Relaxed structures: I4/m Ti5Se4(100) on Fm-3m Co2MnSi(110)

2 cells of Ti5Se4(100) on 3 of Co2MnSi(110), with [001] along [1-1-2]; the film is strained by −0.1% and −2.1% in the plane and +0.8% along its normal. The learned potential PET-MAD placed the film on the substrate, for up to three pairs of terminations. DFT then relaxed up to 6 Å on each side of the interface, with the rest of the substrate held and the rest of the film rigid, and the same atoms of each slab alone.

The strained slab of I4/m Ti5Se4(100) alone (24 Se and 30 Ti atoms), relaxed in r2SCAN+rVV10:
54
Lattice="3.9407 5.573 0 -7.8814 5.573 0 0 0 28" pbc="T T F"
Se 0.871 3.484 6.503
Se 2.841 6.27 6.503
Ti -1.495 3.066 7.373
Ti 0.476 5.853 7.373
Ti 0.85 1.408 8.031
Ti 2.821 4.195 8.031
Se -1.749 5.337 8.535
Se 0.221 8.123 8.535
Ti 0.414 3.807 9.146
Ti 2.384 6.594 9.146
Se -5.263 7.821 9.676
Se -3.292 10.607 9.676
Ti -2.161 3.538 10.372
Ti -0.191 6.325 10.372
Ti 0.458 1.686 11.003
Ti 2.428 4.472 11.003
Se -4.08 4.896 11.375
Se -2.109 7.682 11.375
Se -0.062 4.143 11.753
Se 1.909 6.93 11.753
Ti -4.574 7.333 12.114
Ti -2.603 10.119 12.114
Ti -2.002 5.518 12.753
Ti -0.032 8.305 12.753
Se -6.687 6.734 13.441
Se -4.716 9.521 13.441
Ti -4.527 5.211 13.998
Ti -2.557 7.998 13.998
Se -2.37 3.69 14.557
Se -0.399 6.476 14.557
Ti -5.081 7.693 15.243
Ti -3.111 10.48 15.243
Ti -2.526 5.888 15.892
Ti -0.555 8.675 15.892
Se 0.848 3.5 16.198
Se 2.818 6.286 16.198
Se -4.987 5.536 16.628
Se -3.016 8.322 16.628
Ti -1.629 3.162 16.963
Ti 0.341 5.949 16.963
Ti -6.915 6.899 17.598
Ti -4.945 9.686 17.598
Se -1.809 5.378 18.314
Se 0.162 8.165 18.314
Ti 0.39 3.823 18.811
Ti 2.36 6.609 18.811
Se -5.33 7.869 19.43
Se -3.36 10.655 19.43
Ti -1.999 3.423 19.958
Ti -0.028 6.21 19.958
Ti 0.312 1.791 20.561
Ti 2.283 4.578 20.561
Se -0.062 4.145 21.494
Se 1.909 6.931 21.494
